Relaxed structures from a DFT study of Fe on Si's site at the Lomer edge dislocation in Si (Fd-3m)

They can include metastable forms and reference structures, such as a clean host or a free molecule. Learned potentials proposed many of the starting structures, and made any amorphous part.

The defect in the dipole's cell (FeSi559, charge +1, net moment 3 μB), relaxed in r2SCAN:
560
Lattice="19.118 -19.3038 -1.9265 19.1181 19.3038 1.9234 0 0 15.3992" pbc="T T T"
Si 19.143 -17.243 -0.002
Si 21.18 -15.868 -0.003
Si 17.312 -15.844 -0.003
Si 15.882 -11.681 -0.002
Si 19.617 -11.744 -0.003
Si 23.462 -11.737 -0.003
Si 12.098 -11.577 -0.001
Si 21.544 -10.351 -0.003
Si 25.446 -10.376 -0.003
Si 10.189 -10.279 0
Si 14.027 -10.311 -0.002
Si 17.774 -10.32 -0.002
Si 8.273 -6.46 0
Si 12.117 -6.463 -0.001
Si 15.823 -6.315 -0.002
Si 19.534 -6.194 -0.002
Si 23.4 -6.172 -0.004
Si 27.355 -6.046 -0.004
Si 31.279 -6.045 -0.003
Si 10.196 -5.23 0
Si 6.49 -5.011 0
Si 13.903 -5.018 -0.001
Si 17.58 -4.82 -0.002
Si 21.402 -4.807 -0.002
Si 25.296 -4.749 -0.005
Si 33.336 -4.744 -0.004
Si 29.317 -4.584 -0.005
Si 9.008 -1.236 0
Si 11.393 -1.238 0.001
Si 5.408 -0.758 0.001
Si 14.995 -0.76 0.001
Si 1.532 -0.703 0.002
Si 18.878 -0.704 0.005
Si 22.765 -0.656 0.01
Si 35.894 -0.664 0
Si 26.708 -0.562 -0.016
Si 31.966 -0.559 -0.005
Si 18.832 -18.592 1.923
Si 17.55 -14.49 1.919
Si 21.378 -14.498 1.921
Si 19.51 -13.113 1.92
Si 23.385 -13.14 1.921
Si 15.798 -12.996 1.919
Si 10.192 -8.998 1.924
Si 14.037 -9.02 1.92
Si 17.779 -8.984 1.922
Si 21.548 -8.959 1.921
Si 25.449 -8.941 1.922
Si 29.315 -8.935 1.922
Si 8.261 -7.733 1.926
Si 12.126 -7.739 1.923
Si 15.885 -7.631 1.923
Si 19.627 -7.563 1.922
Si 23.47 -7.575 1.921
Si 27.378 -7.492 1.922
Si 10.198 -3.985 1.925
Si 6.586 -3.711 1.926
Si 13.811 -3.716 1.924
Si 17.397 -3.462 1.923
Si 21.23 -3.435 1.922
Si 25.18 -3.351 1.921
Si 33.463 -3.349 1.923
Si 29.323 -3.126 1.922
Si 8.51 -2.469 1.924
Si 11.889 -2.473 1.925
Si 4.985 -2.091 1.926
Si 15.413 -2.097 1.923
Si 19.212 -2.057 1.924
Si 23.08 -2.026 1.923
Si 35.562 -2.02 1.922
Si 27.08 -1.911 1.92
Si 31.568 -1.905 1.922
Si 7.936 1.899 1.924
Si 12.476 1.897 1.924
Si 3.915 2.026 1.925
Si 16.516 2.026 1.924
Si 20.456 2.069 1.924
Si 24.411 2.127 1.924
Fe 27.123 2.072 1.914
Si 34.408 2.109 1.922
Si 30.793 2.518 1.921
Si 10.203 3.111 1.924
Si 6.032 3.343 1.924
Si 14.382 3.342 1.925
Si 18.378 3.438 1.925
Si 22.302 3.487 1.924
Si 32.776 3.725 1.922
Si 28.811 3.754 1.923
Si 25.929 3.988 1.93
Si 8.257 7.478 1.924
Si 12.136 7.478 1.924
Si 16.045 7.567 1.925
Si 19.886 7.568 1.925
Si 23.606 7.654 1.924
Si 27.371 7.771 1.924
Si 10.196 8.919 1.924
Si 14.062 8.929 1.924
Si 17.958 8.958 1.925
Si 21.715 9.006 1.924
Si 25.451 9.035 1.924
Si 23.679 13.008 1.924
Si 16.112 13.135 1.924
Si 19.973 13.118 1.925
Si 18.107 14.503 1.924
Si 21.924 14.498 1.924
Si 19.186 -17.248 3.847
Si 21.204 -15.867 3.847
Si 17.373 -15.844 3.846
Si 15.879 -11.684 3.844
Si 19.615 -11.745 3.845
Si 23.462 -11.738 3.846
Si 12.08 -11.602 3.817
Si 21.543 -10.352 3.845
Si 25.446 -10.376 3.846
Si 14.013 -10.328 3.83
Si 17.771 -10.322 3.845
Si 12.117 -6.465 3.848
Si 15.823 -6.315 3.847
Si 19.534 -6.195 3.847
Si 23.4 -6.172 3.846
Si 27.355 -6.046 3.847
Si 31.279 -6.045 3.848
Si 10.197 -5.231 3.85
Si 13.903 -5.018 3.848
Si 17.581 -4.821 3.847
Si 21.403 -4.807 3.847
Si 25.296 -4.749 3.847
Si 33.336 -4.745 3.849
Si 29.318 -4.584 3.848
Si 9.008 -1.235 3.849
Si 11.393 -1.237 3.849
Si 5.407 -0.758 3.849
Si 14.995 -0.76 3.846
Si 1.531 -0.703 3.849
Si 18.876 -0.705 3.843
Si 22.762 -0.657 3.837
Si 35.892 -0.665 3.845
Si 31.963 -0.559 3.849
Si 7.544 0.549 3.849
Si 12.858 0.547 3.849
Si 3.595 0.672 3.849
Si 16.81 0.668 3.848
Si 20.7 0.709 3.849
Si 34.076 0.76 3.848
Si 10.198 4.57 3.849
Si 6.163 4.74 3.848
Si 14.233 4.737 3.848
Si 18.134 4.804 3.846
Si 32.983 5.021 3.839
Si 29.208 5.147 3.777
Si 8.23 6.031 3.848
Si 12.164 6.03 3.848
Si 16.125 6.163 3.847
Si 19.993 6.195 3.844
Si 31.148 6.401 3.809
Si 17.958 10.349 3.85
Si 14.061 10.364 3.849
Si 16.038 11.733 3.849
Si 12.133 11.813 3.849
Si 18.288 15.872 3.85
Si 22.116 15.852 3.85
Si 20.303 17.256 3.849
Si 10.199 -10.268 3.855
Si 8.274 -6.46 3.851
Si 6.49 -5.011 3.85
Si 26.703 -0.555 3.851
Si 24.598 0.758 3.86
Si 28.165 1.234 3.876
Si 30.513 1.232 3.851
Si 21.958 4.82 3.85
Si 25.593 5.12 3.913
Si 23.654 6.367 3.865
Si 27.397 6.53 3.874
Si 21.72 10.337 3.852
Si 25.453 10.314 3.852
Si 23.608 11.698 3.85
Si 19.873 11.753 3.85
Si 18.839 -18.59 5.773
Si 17.569 -14.488 5.771
Si 21.387 -14.497 5.772
Si 19.522 -13.109 5.771
Si 23.39 -13.138 5.771
Si 15.817 -12.992 5.772
Si 10.199 -8.994 5.781
Si 14.031 -9.032 5.759
Si 17.779 -8.986 5.771
Si 21.547 -8.96 5.77
Si 25.448 -8.942 5.772
Si 29.315 -8.936 5.772
Si 8.263 -7.734 5.777
Si 12.132 -7.736 5.776
Si 15.88 -7.639 5.766
Si 19.626 -7.564 5.771
Si 23.468 -7.576 5.771
Si 27.377 -7.493 5.772
Si 10.199 -3.984 5.774
Si 6.585 -3.709 5.774
Si 13.813 -3.715 5.771
Si 17.396 -3.462 5.771
Si 21.231 -3.429 5.767
Si 25.174 -3.35 5.77
Si 33.462 -3.346 5.774
Si 29.324 -3.126 5.776
Si 8.51 -2.469 5.773
Si 11.889 -2.471 5.774
Si 4.984 -2.089 5.775
Si 15.414 -2.094 5.771
Si 19.211 -2.053 5.77
Si 23.08 -2.014 5.768
Si 35.56 -2.016 5.772
Si 27.082 -1.915 5.784
Si 31.565 -1.902 5.776
Si 7.938 1.898 5.773
Si 12.458 1.896 5.773
Si 3.931 2.024 5.774
Si 16.465 2.02 5.773
Si 20.325 2.052 5.772
Si 24.121 2.099 5.774
Si 34.505 2.097 5.771
Si 27.616 2.473 5.779
Si 30.985 2.484 5.768
Si 10.197 3.109 5.773
Si 6.039 3.343 5.773
Si 14.355 3.341 5.773
Si 18.307 3.435 5.773
Si 22.133 3.459 5.774
Si 25.706 3.732 5.778
Si 32.91 3.724 5.768
Si 29.291 3.998 5.762
Si 8.257 7.478 5.773
Si 12.136 7.477 5.773
Si 16.045 7.566 5.773
Si 19.888 7.563 5.773
Si 23.604 7.659 5.795
Si 27.383 7.79 5.799
Si 10.196 8.919 5.773
Si 14.062 8.928 5.773
Si 17.96 8.955 5.773
Si 21.712 9.008 5.782
Si 25.451 9.036 5.78
Si 23.679 13.008 5.776
Si 16.112 13.135 5.775
Si 19.973 13.118 5.776
Si 18.107 14.503 5.775
Si 21.924 14.498 5.775
Si 19.191 -17.248 7.698
Si 21.208 -15.866 7.697
Si 17.38 -15.842 7.697
Si 15.889 -11.68 7.699
Si 19.621 -11.743 7.697
Si 23.465 -11.737 7.697
Si 12.116 -11.559 7.7
Si 25.447 -10.376 7.697
Si 10.194 -10.282 7.7
Si 14.041 -10.298 7.699
Si 17.779 -10.319 7.699
Si 21.546 -10.35 7.696
Si 8.276 -6.457 7.7
Si 12.123 -6.46 7.698
Si 15.817 -6.326 7.697
Si 19.534 -6.194 7.695
Si 23.398 -6.173 7.695
Si 27.354 -6.046 7.697
Si 31.278 -6.046 7.698
Si 10.2 -5.229 7.699
Si 6.491 -5.01 7.699
Si 13.907 -5.014 7.698
Si 17.576 -4.826 7.696
Si 21.402 -4.804 7.694
Si 25.294 -4.749 7.696
Si 33.336 -4.744 7.698
Si 29.317 -4.586 7.699
Si 9.007 -1.237 7.699
Si 11.39 -1.239 7.699
Si 5.409 -0.758 7.7
Si 14.985 -0.763 7.697
Si 1.535 -0.703 7.7
Si 18.857 -0.712 7.697
Si 22.733 -0.667 7.697
Si 35.896 -0.664 7.697
Si 26.671 -0.553 7.697
Si 31.955 -0.544 7.696
Si 7.545 0.549 7.699
Si 12.85 0.547 7.699
Si 3.599 0.672 7.699
Si 16.795 0.668 7.698
Si 20.669 0.709 7.698
Si 24.543 0.765 7.699
Si 34.086 0.768 7.697
Si 28.12 1.239 7.706
Si 30.497 1.247 7.695
Si 10.196 4.569 7.698
Si 6.166 4.74 7.698
Si 14.226 4.737 7.699
Si 18.12 4.806 7.698
Si 21.933 4.818 7.698
Si 25.605 5.038 7.701
Si 33.008 5.024 7.695
Si 29.301 5.237 7.697
Si 8.232 6.031 7.698
Si 12.161 6.03 7.698
Si 16.117 6.165 7.699
Si 19.982 6.197 7.699
Si 23.677 6.322 7.701
Si 27.39 6.484 7.701
Si 31.22 6.47 7.694
Si 17.958 10.347 7.699
Si 21.718 10.338 7.706
Si 25.454 10.314 7.706
Si 14.061 10.363 7.699
Si 16.038 11.731 7.699
Si 23.608 11.697 7.702
Si 12.133 11.811 7.699
Si 19.872 11.754 7.702
Si 18.286 15.875 7.699
Si 22.115 15.855 7.699
Si 20.302 17.259 7.697
Si 18.84 -18.59 9.623
Si 17.57 -14.487 9.623
Si 21.387 -14.497 9.623
Si 19.522 -13.109 9.623
Si 23.39 -13.139 9.622
Si 15.817 -12.993 9.624
Si 10.199 -8.993 9.619
Si 14.032 -9.03 9.638
Si 17.78 -8.983 9.625
Si 21.547 -8.96 9.622
Si 25.447 -8.942 9.622
Si 29.315 -8.936 9.622
Si 8.263 -7.733 9.623
Si 12.132 -7.735 9.622
Si 15.881 -7.636 9.631
Si 19.628 -7.56 9.623
Si 23.468 -7.576 9.621
Si 27.377 -7.494 9.622
Si 10.197 -3.985 9.624
Si 6.585 -3.71 9.625
Si 13.81 -3.716 9.624
Si 17.39 -3.465 9.621
Si 21.222 -3.437 9.622
Si 25.167 -3.35 9.62
Si 33.46 -3.343 9.622
Si 29.317 -3.121 9.621
Si 8.509 -2.469 9.624
Si 11.888 -2.472 9.624
Si 4.984 -2.09 9.625
Si 15.409 -2.095 9.623
Si 19.203 -2.058 9.622
Si 23.066 -2.022 9.622
Si 35.562 -2.017 9.622
Si 27.065 -1.908 9.62
Si 31.563 -1.896 9.622
Si 7.938 1.898 9.624
Si 12.455 1.895 9.624
Si 3.933 2.024 9.624
Si 16.458 2.021 9.623
Si 20.315 2.052 9.623
Si 24.11 2.1 9.623
Si 34.512 2.101 9.621
Si 27.613 2.482 9.621
Si 30.994 2.479 9.622
Si 10.196 3.109 9.624
Si 6.041 3.344 9.623
Si 14.351 3.341 9.624
Si 18.299 3.436 9.624
Si 22.124 3.461 9.624
Si 25.698 3.732 9.624
Si 32.914 3.725 9.622
Si 29.302 3.991 9.623
Si 8.257 7.478 9.623
Si 12.135 7.477 9.624
Si 16.043 7.566 9.624
Si 19.883 7.564 9.624
Si 23.609 7.635 9.624
Si 27.379 7.76 9.624
Si 10.196 8.918 9.623
Si 14.061 8.928 9.624
Si 17.958 8.956 9.625
Si 21.72 8.995 9.624
Si 25.453 9.021 9.624
Si 23.679 13.012 9.624
Si 16.111 13.135 9.625
Si 19.971 13.122 9.624
Si 18.105 14.506 9.624
Si 21.922 14.501 9.624
Si 19.187 -17.248 11.549
Si 21.205 -15.867 11.548
Si 17.374 -15.844 11.548
Si 19.615 -11.744 11.549
Si 23.462 -11.738 11.548
Si 21.542 -10.351 11.548
Si 25.445 -10.376 11.547
Si 10.199 -10.268 11.544
Si 17.771 -10.321 11.549
Si 8.274 -6.46 11.549
Si 12.117 -6.464 11.55
Si 19.536 -6.191 11.55
Si 23.398 -6.173 11.546
Si 27.354 -6.046 11.545
Si 31.279 -6.046 11.545
Si 10.197 -5.23 11.549
Si 6.49 -5.011 11.549
Si 17.581 -4.817 11.55
Si 25.293 -4.751 11.543
Si 33.336 -4.743 11.546
Si 29.317 -4.586 11.543
Si 9.007 -1.237 11.549
Si 11.39 -1.239 11.55
Si 14.985 -0.763 11.549
Si 18.857 -0.712 11.548
Si 22.733 -0.668 11.548
Si 35.896 -0.664 11.547
Si 26.672 -0.555 11.543
Si 31.955 -0.544 11.547
Si 7.545 0.549 11.549
Si 12.85 0.547 11.549
Si 3.599 0.672 11.549
Si 16.795 0.668 11.549
Si 20.669 0.708 11.548
Si 24.543 0.764 11.545
Si 34.086 0.768 11.545
Si 28.119 1.238 11.536
Si 30.497 1.247 11.549
Si 10.197 4.569 11.549
Si 6.166 4.74 11.549
Si 14.226 4.737 11.55
Si 21.934 4.817 11.55
Si 25.605 5.037 11.547
Si 33.008 5.024 11.549
Si 8.232 6.031 11.549
Si 12.161 6.03 11.549
Si 16.117 6.164 11.55
Si 19.982 6.197 11.55
Si 23.677 6.322 11.547
Si 27.39 6.484 11.547
Si 21.718 10.338 11.543
Si 25.454 10.315 11.543
Si 14.062 10.362 11.549
Si 16.038 11.731 11.55
Si 23.607 11.698 11.546
Si 12.134 11.81 11.549
Si 19.872 11.754 11.547
Si 18.287 15.874 11.549
Si 22.115 15.855 11.549
Si 20.302 17.258 11.548
Si 15.879 -11.684 11.552
Si 12.08 -11.602 11.581
Si 14.013 -10.327 11.566
Si 15.824 -6.313 11.551
Si 13.903 -5.017 11.55
Si 21.404 -4.802 11.551
Si 5.409 -0.758 11.55
Si 1.535 -0.703 11.55
Si 18.12 4.805 11.55
Si 29.3 5.236 11.55
Si 31.22 6.469 11.551
Si 17.958 10.347 11.55
Si 27.383 7.79 13.449
Si 18.834 -18.592 13.473
Si 17.55 -14.49 13.475
Si 21.378 -14.498 13.473
Si 19.51 -13.113 13.474
Si 23.385 -13.14 13.473
Si 15.797 -12.996 13.476
Si 10.192 -8.998 13.475
Si 14.037 -9.02 13.476
Si 17.779 -8.984 13.473
Si 21.548 -8.959 13.472
Si 25.448 -8.941 13.471
Si 29.315 -8.935 13.471
Si 8.261 -7.733 13.474
Si 12.126 -7.739 13.474
Si 15.885 -7.631 13.474
Si 19.626 -7.563 13.472
Si 23.469 -7.575 13.471
Si 27.377 -7.493 13.471
Si 10.197 -3.985 13.474
Si 6.585 -3.71 13.475
Si 13.812 -3.714 13.475
Si 17.398 -3.458 13.475
Si 21.232 -3.428 13.478
Si 25.174 -3.352 13.468
Si 33.462 -3.346 13.47
Si 29.324 -3.127 13.466
Si 8.509 -2.469 13.474
Si 11.888 -2.472 13.475
Si 4.984 -2.09 13.475
Si 15.413 -2.094 13.474
Si 19.212 -2.05 13.476
Si 23.081 -2.013 13.477
Si 35.561 -2.016 13.472
Si 27.08 -1.921 13.454
Si 31.564 -1.901 13.467
Si 7.938 1.898 13.474
Si 12.458 1.896 13.475
Si 3.931 2.024 13.475
Si 16.466 2.02 13.475
Si 20.325 2.051 13.475
Si 24.122 2.098 13.473
Si 34.506 2.098 13.472
Si 27.616 2.47 13.463
Si 30.986 2.485 13.475
Si 10.198 3.109 13.475
Si 6.04 3.343 13.474
Si 14.356 3.34 13.475
Si 18.308 3.435 13.475
Si 22.135 3.459 13.474
Si 25.708 3.731 13.471
Si 32.91 3.724 13.475
Si 29.29 3.996 13.485
Si 8.257 7.478 13.474
Si 12.136 7.477 13.474
Si 16.046 7.565 13.476
Si 19.888 7.563 13.476
Si 23.605 7.657 13.454
Si 10.196 8.918 13.474
Si 14.063 8.928 13.475
Si 17.96 8.955 13.476
Si 21.713 9.007 13.467
Si 25.451 9.036 13.468
Si 23.679 13.008 13.472
Si 16.111 13.136 13.473
Si 19.973 13.119 13.474
Si 18.106 14.504 13.474
Si 21.923 14.499 13.473
Si 25.595 5.115 15.338
Si 7.545 0.549 15.399
Si 12.858 0.547 15.399
Si 3.596 0.671 15.399
Si 16.811 0.668 15.399
Si 20.702 0.71 15.399
Si 24.605 0.758 15.386
Si 34.079 0.76 15.394
Si 28.17 1.225 15.362
Si 30.516 1.23 15.391
Si 10.198 4.57 15.399
Si 6.163 4.74 15.399
Si 14.233 4.737 15.4
Si 18.134 4.804 15.402
Si 21.957 4.82 15.397
Si 32.983 5.02 15.404
Si 8.23 6.031 15.399
Si 12.164 6.03 15.4
Si 16.125 6.163 15.401
Si 19.993 6.195 15.404
Si 23.657 6.364 15.384
Si 31.148 6.401 15.436
Si 27.396 6.529 15.374
Si 17.958 10.349 15.399
Si 21.72 10.337 15.396
Si 25.453 10.314 15.396
Si 14.061 10.364 15.398
Si 16.038 11.733 15.398
Si 23.608 11.698 15.397
Si 12.133 11.812 15.398
Si 19.873 11.753 15.398
Si 18.287 15.874 15.4
Si 22.115 15.854 15.399
Si 20.302 17.258 15.399
Si 29.207 5.147 15.469
